Relaxed structures: P4/nmm PrSF(001) on Fd-3m CoAl2O4(100)

2 cells of PrSF(001) on 1 of CoAl2O4(100), with [1-10] along [011]; the film is strained by +1.6% and +1.6% in the plane and −1.6% along its normal. The learned potential PET-MAD placed the film on the substrate, for up to three pairs of terminations. DFT then relaxed up to 6 Å on each side of the interface, with the rest of the substrate held and the rest of the film rigid, and the same atoms of each slab alone.

The interface (18 Al, 9 Co, 12 F, 36 O, 12 Pr and 12 S atoms), relaxed in r2SCAN+rVV10:
99
Lattice="5.7049 0 0 0 5.7049 0 0 0 51.84" pbc="T T F"
O 1.215 5.287 6.583
O 4.208 3.502 7.072
Al 5.591 4.462 7.161
Co 2.369 5.655 7.972
Al 4.192 2.875 8.795
O 5.655 1.711 8.882
O 0.076 4.184 8.936
O 2.759 1.579 9.003
Al 1.321 2.836 9.222
O 2.737 4.114 9.16
Co 5.692 0.146 10.003
O 4.084 2.843 10.864
Al 2.868 1.418 11.024
O 1.577 2.819 11.009
Al 2.855 4.276 11.024
O 1.582 0.011 11.132
O 4.117 0.002 11.123
Co 5.626 2.852 12.04
O 2.852 1.263 12.921
O 2.852 4.442 12.921
Al 1.426 0 13.037
Al 4.279 0 13.037
O 0 1.263 13.153
O 0 4.442 13.153
Co 2.852 2.852 14.046
O 1.263 0 14.938
O 4.442 0 14.938
Al 0 1.426 15.054
Al 0 4.279 15.054
O 1.263 2.852 15.17
O 4.442 2.852 15.17
Co 2.852 0 16.062
O 0 1.59 16.955
O 0 4.115 16.955
Al 1.426 2.852 17.071
Al 4.279 2.852 17.071
O 2.852 1.59 17.187
O 2.852 4.115 17.187
Co 0 0 18.079
O 1.59 2.852 18.972
O 4.115 2.852 18.972
Al 2.852 1.426 19.088
Al 2.852 4.279 19.088
O 1.59 0 19.203
O 4.115 0 19.203
Co 0.001 2.787 20.097
O 2.849 1.265 21.005
O 2.846 4.438 20.99
Al 1.431 0.008 21.096
Al 4.267 0 21.115
O 0.002 4.441 21.14
O 5.697 1.222 21.262
Co 2.773 2.858 22.151
Al 0.039 4.189 22.938
O 4.437 5.609 23.029
O 1.278 5.625 23.066
Al 0.048 1.359 23.241
O 1.166 2.812 23.156
O 4.439 2.869 23.231
Co 2.858 5.516 24.247
Al 4.148 2.702 24.983
O 5.355 1.383 25.051
O 2.901 3.897 25.246
S 2.719 1.113 26.354
S 5.544 3.965 26.536
Pr 5.585 1.089 27.311
Pr 2.682 3.987 27.485
F 1.281 2.497 28.948
F 4.11 2.5 28.94
F 1.273 5.419 28.933
F 4.114 5.417 28.966
Pr 2.702 1.111 30.528
Pr 5.542 3.954 30.498
S 5.548 1.107 31.334
S 2.695 3.96 31.334
S 2.696 1.107 33.407
S 5.548 3.959 33.407
Pr 5.547 1.107 34.223
Pr 2.695 3.959 34.223
F 1.269 2.533 35.78
F 4.121 2.533 35.778
F 1.268 5.386 35.778
F 4.121 5.386 35.78
Pr 2.695 1.108 37.334
Pr 5.548 3.961 37.334
S 5.548 1.107 38.151
S 2.695 3.96 38.151
S 2.696 1.107 40.223
S 5.548 3.959 40.223
Pr 5.545 1.105 41.059
Pr 2.693 3.957 41.059
F 1.277 2.534 42.662
F 4.124 2.531 42.663
F 1.272 5.383 42.663
F 4.13 5.386 42.662
Pr 2.703 1.109 44.282
Pr 5.555 3.962 44.282
S 5.556 1.114 45.179
S 2.703 3.967 45.179

The strained slab of P4/nmm PrSF(001) alone (12 F, 12 Pr and 12 S atoms), relaxed in r2SCAN+rVV10:
36
Lattice="5.7049 0 0 0 5.7049 0 0 0 32" pbc="T T F"
S 2.696 1.109 6.718
S 5.549 3.962 6.718
Pr 5.549 1.109 7.62
Pr 2.696 3.961 7.62
F 1.27 2.535 9.183
F 4.123 2.535 9.183
F 1.27 5.387 9.183
F 4.122 5.388 9.183
Pr 2.696 1.109 10.733
Pr 5.548 3.962 10.733
S 5.548 1.109 11.555
S 2.696 3.962 11.555
S 2.696 1.109 13.627
S 5.548 3.961 13.627
Pr 5.547 1.109 14.443
Pr 2.695 3.961 14.443
F 1.269 2.535 16
F 4.121 2.535 15.999
F 1.268 5.388 15.999
F 4.121 5.388 16
Pr 2.696 1.11 17.555
Pr 5.548 3.963 17.555
S 5.548 1.109 18.372
S 2.696 3.962 18.372
S 2.696 1.109 20.444
S 5.548 3.961 20.444
Pr 5.545 1.107 21.28
Pr 2.693 3.959 21.28
F 1.277 2.536 22.883
F 4.125 2.533 22.884
F 1.272 5.385 22.884
F 4.13 5.388 22.883
Pr 2.703 1.111 24.502
Pr 5.556 3.964 24.502
S 5.556 1.116 25.399
S 2.704 3.969 25.399

The interface (18 Al, 9 Co, 12 F, 36 O, 12 Pr and 12 S atoms), relaxed in r2SCAN+rVV10:
99
Lattice="5.7049 0 0 0 5.7049 0 0 0 51.84" pbc="T T F"
O 1.254 5.503 6.606
O 4.094 4.053 7.125
Al 5.629 4.783 7.272
Co 2.711 5.496 7.764
O 5.605 1.723 8.781
Al 4.186 2.963 8.82
O 2.789 1.593 8.934
O 0.092 4.169 8.948
Al 1.335 2.791 9.17
O 2.704 4.104 9.184
Co 5.703 0.186 9.99
O 4.094 2.85 10.84
Al 2.879 1.41 10.979
O 1.567 2.779 10.979
Al 2.835 4.267 11.017
O 1.576 0.01 11.112
O 4.118 0 11.099
Co 5.632 2.852 12.022
O 2.852 1.263 12.899
O 2.852 4.442 12.899
Al 1.426 0 13.015
Al 4.279 0 13.015
O 0 1.263 13.13
O 0 4.442 13.13
Co 2.852 2.852 14.023
O 1.263 0 14.916
O 4.442 0 14.916
Al 0 1.426 15.032
Al 0 4.279 15.032
O 1.263 2.852 15.147
O 4.442 2.852 15.147
Co 2.852 0 16.04
O 0 1.59 16.933
O 0 4.115 16.933
Al 1.426 2.852 17.049
Al 4.279 2.852 17.049
O 2.852 1.59 17.164
O 2.852 4.115 17.164
Co 0 0 18.057
O 1.59 2.852 18.95
O 4.115 2.852 18.95
Al 2.852 1.426 19.066
Al 2.852 4.279 19.066
O 1.59 0 19.181
O 4.115 0 19.181
Co 0.001 2.786 20.075
O 2.849 1.265 20.983
O 2.846 4.438 20.968
Al 1.431 0.008 21.074
Al 4.267 0 21.093
O 0.002 4.441 21.117
O 5.697 1.222 21.239
Co 2.773 2.857 22.129
Al 0.039 4.189 22.915
O 1.277 5.625 23.043
O 4.437 5.609 23.007
O 1.166 2.812 23.133
Al 0.047 1.359 23.218
O 4.439 2.868 23.208
Co 2.858 5.515 24.225
O 5.354 1.381 25.029
Al 4.147 2.701 24.96
O 2.9 3.895 25.223
S 2.717 1.111 26.331
S 5.542 3.963 26.513
Pr 5.582 1.088 27.289
Pr 2.679 3.985 27.462
F 1.279 2.495 28.925
F 4.108 2.498 28.916
F 1.27 5.417 28.91
F 4.111 5.415 28.942
Pr 2.699 1.109 30.505
Pr 5.539 3.951 30.475
S 5.545 1.105 31.311
S 2.692 3.957 31.311
S 2.693 1.104 33.383
S 5.545 3.957 33.383
Pr 5.544 1.104 34.199
Pr 2.692 3.957 34.199
F 1.266 2.531 35.756
F 4.118 2.531 35.755
F 1.265 5.383 35.755
F 4.118 5.383 35.756
Pr 2.692 1.106 37.311
Pr 5.545 3.958 37.311
S 5.545 1.105 38.127
S 2.692 3.957 38.127
S 2.693 1.104 40.2
S 5.545 3.957 40.2
Pr 5.542 1.102 41.035
Pr 2.69 3.955 41.035
F 1.274 2.531 42.639
F 4.121 2.529 42.639
F 1.269 5.381 42.639
F 4.127 5.384 42.639
Pr 2.7 1.107 44.258
Pr 5.552 3.959 44.258
S 5.553 1.112 45.155
S 2.7 3.964 45.155
